Relaxed structures from a DFT study of MoOBr4 adsorbed on Si-terminated hexagonal MoSi2(10-11)

They can include metastable forms and reference structures, such as a clean host or a free molecule. Learned potentials proposed many of the starting structures, and made any amorphous part.

A slab (Br4Mo19OSi42), relaxed in rev-vdW-DF2 with the first 27 atoms held:
66
Lattice="10.3614 0 0 -1.1248 10.3002 0 0 0 22.5" pbc="T T F"
Si 4.466 0.665 6
Si 9.451 2.389 6.018
Si 7.545 4.098 6
Si 2.169 5.822 6.018
Si 0.262 7.532 6
Si 5.248 9.255 6.018
Si 1.502 1.751 6.596
Si 4.58 5.184 6.596
Si 7.659 8.617 6.596
Si 7.383 1.099 7.139
Mo 5.476 2.832 7.148
Si 0.1 4.532 7.139
Mo 8.555 6.265 7.148
Si 3.179 7.965 7.139
Mo 1.273 9.699 7.148
Mo 9.818 0.487 7.717
Mo 2.536 3.92 7.717
Mo 5.614 7.354 7.717
Si 3.408 1.566 8.296
Mo 8.417 3.292 8.287
Si 6.487 4.999 8.296
Mo 1.134 6.726 8.287
Si -0.796 8.433 8.296
Mo 4.213 10.159 8.287
Si 0.491 2.657 8.839
Si 3.57 6.09 8.839
Si 6.649 9.524 8.839
Si 7.559 7.226 9.347
Si 1.387 0.382 9.378
Si 6.371 2.113 9.419
Si 4.478 3.792 9.37
Si 9.444 5.534 9.431
Si 2.14 8.977 9.428
Si 8.771 1.473 10.055
Si 1.478 4.925 10.07
Si 4.531 8.322 10.074
Si 4.291 0.831 10.545
Mo 2.348 2.573 10.473
Mo 5.444 5.973 10.515
Mo 8.502 9.414 10.47
Si 0.088 7.695 10.619
Si 7.329 4.291 10.669
Mo 6.716 0.174 11.199
Mo 9.768 3.622 11.175
Mo 2.493 7.074 11.167
Mo 5.25 2.963 11.617
Mo 8.353 6.551 11.6
Si 6.499 8.218 11.624
Mo 1.057 9.957 11.635
Si 3.456 4.732 11.738
Si 0.25 1.238 11.827
Si 7.713 2.38 12.194
Si 3.446 9.306 12.257
Si 0.31 5.859 12.434
Si 1.413 3.582 12.64
Si 3.25 1.733 12.787
Si 9.416 8.642 12.834
Si 7.652 10.282 12.853
Si 6.369 6.2 13.077
Si 4.14 6.86 13.095
O 2.3 2.806 13.885
Br 5.345 3.955 14.155
Mo 2.734 5.07 14.182
Br 0.255 5.726 14.884
Br 3.212 7.488 15.279
Br 2.974 4.251 16.53

A slab (Br4Mo19OSi42, net moment 0.7 μB), relaxed in rev-vdW-DF2 with the first 27 atoms held:
66
Lattice="10.3614 0 0 -1.1248 10.3002 0 0 0 22.5" pbc="T T F"
Si 4.466 0.665 6
Si 9.451 2.389 6.018
Si 7.545 4.098 6
Si 2.169 5.822 6.018
Si 0.262 7.532 6
Si 5.248 9.255 6.018
Si 1.502 1.751 6.596
Si 4.58 5.184 6.596
Si 7.659 8.617 6.596
Si 7.383 1.099 7.139
Mo 5.476 2.832 7.148
Si 0.1 4.532 7.139
Mo 8.555 6.265 7.148
Si 3.179 7.965 7.139
Mo 1.273 9.699 7.148
Mo 9.818 0.487 7.717
Mo 2.536 3.92 7.717
Mo 5.614 7.354 7.717
Si 3.408 1.566 8.296
Mo 8.417 3.292 8.287
Si 6.487 4.999 8.296
Mo 1.134 6.726 8.287
Si -0.796 8.433 8.296
Mo 4.213 10.159 8.287
Si 0.491 2.657 8.839
Si 3.57 6.09 8.839
Si 6.649 9.524 8.839
Si 1.393 0.361 9.356
Si 6.375 2.117 9.4
Si 4.468 3.809 9.368
Si 9.442 5.532 9.429
Si 7.558 7.235 9.398
Si 2.168 8.951 9.415
Si 8.772 1.468 10.047
Si 1.47 4.909 10.031
Si 4.567 8.327 10.085
Si 4.266 0.83 10.521
Mo 2.343 2.552 10.478
Mo 8.526 9.431 10.466
Si 7.359 4.296 10.64
Mo 5.452 5.979 10.555
Si 0.088 7.697 10.578
Mo 6.685 0.204 11.112
Mo 9.799 3.583 11.177
Mo 2.542 7.057 11.194
Mo 5.226 2.989 11.581
Mo 1.053 9.906 11.593
Mo 8.433 6.533 11.691
Si 0.301 1.231 11.797
Si 3.218 4.618 11.786
Si 6.432 8.152 11.831
Si 7.642 2.369 12.189
Si 0.466 5.819 12.235
Si 3.426 9.374 12.197
Si 7.487 10.226 12.745
Si 3.205 1.682 12.815
Si 1.467 3.398 12.904
Si 4.369 6.843 12.961
Si -0.577 8.5 12.986
Si 5.436 4.836 13.07
O 5.598 7.975 13.417
Br 7.682 5.53 14.017
Mo 7.629 8.13 14.22
Br 8.9 0.363 15.08
Br -0.363 7.767 15.377
Br 6.548 7.754 16.467

A slab (Br4Mo19OSi42), relaxed in rev-vdW-DF2 with the first 27 atoms held:
66
Lattice="10.3614 0 0 -1.1248 10.3002 0 0 0 22.5" pbc="T T F"
Si 4.466 0.665 6
Si 9.451 2.389 6.018
Si 7.545 4.098 6
Si 2.169 5.822 6.018
Si 0.262 7.532 6
Si 5.248 9.255 6.018
Si 1.502 1.751 6.596
Si 4.58 5.184 6.596
Si 7.659 8.617 6.596
Si 7.383 1.099 7.139
Mo 5.476 2.832 7.148
Si 0.1 4.532 7.139
Mo 8.555 6.265 7.148
Si 3.179 7.965 7.139
Mo 1.273 9.699 7.148
Mo 9.818 0.487 7.717
Mo 2.536 3.92 7.717
Mo 5.614 7.354 7.717
Si 3.408 1.566 8.296
Mo 8.417 3.292 8.287
Si 6.487 4.999 8.296
Mo 1.134 6.726 8.287
Si -0.796 8.433 8.296
Mo 4.213 10.159 8.287
Si 0.491 2.657 8.839
Si 3.57 6.09 8.839
Si 6.649 9.524 8.839
Si 1.39 0.353 9.374
Si 6.361 2.109 9.433
Si 4.461 3.797 9.381
Si 9.446 5.544 9.411
Si 7.547 7.228 9.38
Si 2.175 8.957 9.433
Si 4.591 8.327 10.039
Si 8.755 1.469 10.063
Si 1.495 4.906 10.071
Mo 2.338 2.523 10.498
Mo 5.435 5.972 10.478
Mo 8.514 9.403 10.47
Si 4.293 0.826 10.57
Si 7.344 4.265 10.595
Si 0.097 7.695 10.582
Mo 9.777 3.683 11.106
Mo 6.741 0.184 11.191
Mo 2.531 7.044 11.175
Mo 5.25 3.056 11.623
Mo 8.362 6.488 11.629
Si 0.308 1.323 11.66
Si 6.405 8.054 11.829
Mo 1.108 9.898 11.758
Si 3.401 4.693 11.885
Si 3.582 9.235 12.195
Si 7.601 2.43 12.315
Si 0.409 5.849 12.253
Si 1.395 3.503 12.719
Si 3.301 1.726 12.824
Si 6.298 5.163 12.843
Si -0.921 8.571 12.751
Si 7.561 10.271 12.759
Si 4.571 6.848 12.882
O 1.89 2.291 13.859
Mo 0.356 0.599 14.09
Br 8.763 2.575 14.487
Br 1.33 9.405 14.473
Br 7.443 9.416 15.047
Br 0.619 1.187 16.53

A slab (Br4Mo19OSi42, net moment 0.7 μB), relaxed in rev-vdW-DF2 with the first 27 atoms held:
66
Lattice="10.3614 0 0 -1.1248 10.3002 0 0 0 22.5" pbc="T T F"
Si 4.466 0.665 6
Si 9.451 2.389 6.018
Si 7.545 4.098 6
Si 2.169 5.822 6.018
Si 0.262 7.532 6
Si 5.248 9.255 6.018
Si 1.502 1.751 6.596
Si 4.58 5.184 6.596
Si 7.659 8.617 6.596
Si 7.383 1.099 7.139
Mo 5.476 2.832 7.148
Si 0.1 4.532 7.139
Mo 8.555 6.265 7.148
Si 3.179 7.965 7.139
Mo 1.273 9.699 7.148
Mo 9.818 0.487 7.717
Mo 2.536 3.92 7.717
Mo 5.614 7.354 7.717
Si 3.408 1.566 8.296
Mo 8.417 3.292 8.287
Si 6.487 4.999 8.296
Mo 1.134 6.726 8.287
Si -0.796 8.433 8.296
Mo 4.213 10.159 8.287
Si 0.491 2.657 8.839
Si 3.57 6.09 8.839
Si 6.649 9.524 8.839
Si 1.387 0.357 9.385
Si 6.365 2.082 9.418
Si 4.468 3.804 9.379
Si 9.458 5.535 9.415
Si 7.545 7.238 9.372
Si 2.169 8.989 9.434
Si 1.505 4.89 10.049
Si 8.787 1.471 10.059
Si 4.551 8.327 10.061
Mo 2.343 2.522 10.459
Si 7.382 4.231 10.489
Mo 8.549 9.418 10.496
Si 4.301 0.841 10.585
Mo 5.401 5.962 10.576
Si 0.041 7.675 10.565
Mo 2.44 7.06 11.117
Mo 6.763 0.18 11.156
Mo 9.803 3.622 11.187
Mo 5.264 3.042 11.618
Mo 8.328 6.471 11.606
Mo 1.14 9.918 11.694
Si 0.32 1.273 11.787
Si 3.329 4.672 11.828
Si 6.422 8.115 11.832
Si 7.692 2.4 12.23
Si 0.366 5.811 12.259
Si 3.588 9.417 12.328
Si 6.66 4.892 12.734
Si 4.311 7.095 12.711
Si 3.219 1.777 12.813
Si 1.485 3.403 12.815
Si 8.802 0.054 12.865
Si 9.038 8.448 12.94
O 0.261 8.967 13.382
Mo 2.095 8.368 14.021
Br 0.736 6.104 14.59
Br 4.803 0.002 14.839
Br 4.217 6.741 15.003
Br 1.301 8.666 16.415

A slab (Br4Mo19OSi42), relaxed in rev-vdW-DF2 with the first 27 atoms held:
66
Lattice="10.3614 0 0 -1.1248 10.3002 0 0 0 22.5" pbc="T T F"
Si 4.466 0.665 6
Si 9.451 2.389 6.018
Si 7.545 4.098 6
Si 2.169 5.822 6.018
Si 0.262 7.532 6
Si 5.248 9.255 6.018
Si 1.502 1.751 6.596
Si 4.58 5.184 6.596
Si 7.659 8.617 6.596
Si 7.383 1.099 7.139
Mo 5.476 2.832 7.148
Si 0.1 4.532 7.139
Mo 8.555 6.265 7.148
Si 3.179 7.965 7.139
Mo 1.273 9.699 7.148
Mo 9.818 0.487 7.717
Mo 2.536 3.92 7.717
Mo 5.614 7.354 7.717
Si 3.408 1.566 8.296
Mo 8.417 3.292 8.287
Si 6.487 4.999 8.296
Mo 1.134 6.726 8.287
Si -0.796 8.433 8.296
Mo 4.213 10.159 8.287
Si 0.491 2.657 8.839
Si 3.57 6.09 8.839
Si 6.649 9.524 8.839
Si 1.383 0.378 9.386
Si 6.364 2.077 9.411
Si 4.472 3.795 9.352
Si 9.455 5.556 9.431
Si 7.544 7.249 9.374
Si 2.154 8.984 9.429
Si 8.772 1.47 10.071
Si 1.482 4.915 10.068
Si 4.564 8.316 10.08
Mo 2.352 2.568 10.499
Si 7.404 4.243 10.474
Mo 5.429 5.932 10.546
Mo 8.514 9.429 10.46
Si 4.291 0.828 10.553
Si 0.058 7.712 10.606
Mo 2.462 7.07 11.121
Mo 6.719 0.152 11.197
Mo 9.8 3.616 11.187
Mo 5.305 3.013 11.55
Mo 8.318 6.501 11.596
Mo 1.052 9.966 11.642
Si 0.277 1.257 11.825
Si 3.486 4.716 11.805
Si 6.361 8.041 11.926
Si 7.668 2.438 12.24
Si 3.422 9.323 12.263
Si 0.333 5.903 12.411
Si 1.442 3.622 12.71
Si 3.326 1.82 12.846
Si 6.634 4.92 12.771
Si 9.385 8.614 12.818
Si 7.584 10.202 12.813
Si 4.23 6.962 12.874
O 2.33 2.855 13.934
Mo 2.729 5.363 14.157
Br 0.202 5.912 14.829
Br 5.384 5.009 14.872
Br 3.107 7.805 15.11
Br 2.7 4.582 16.555
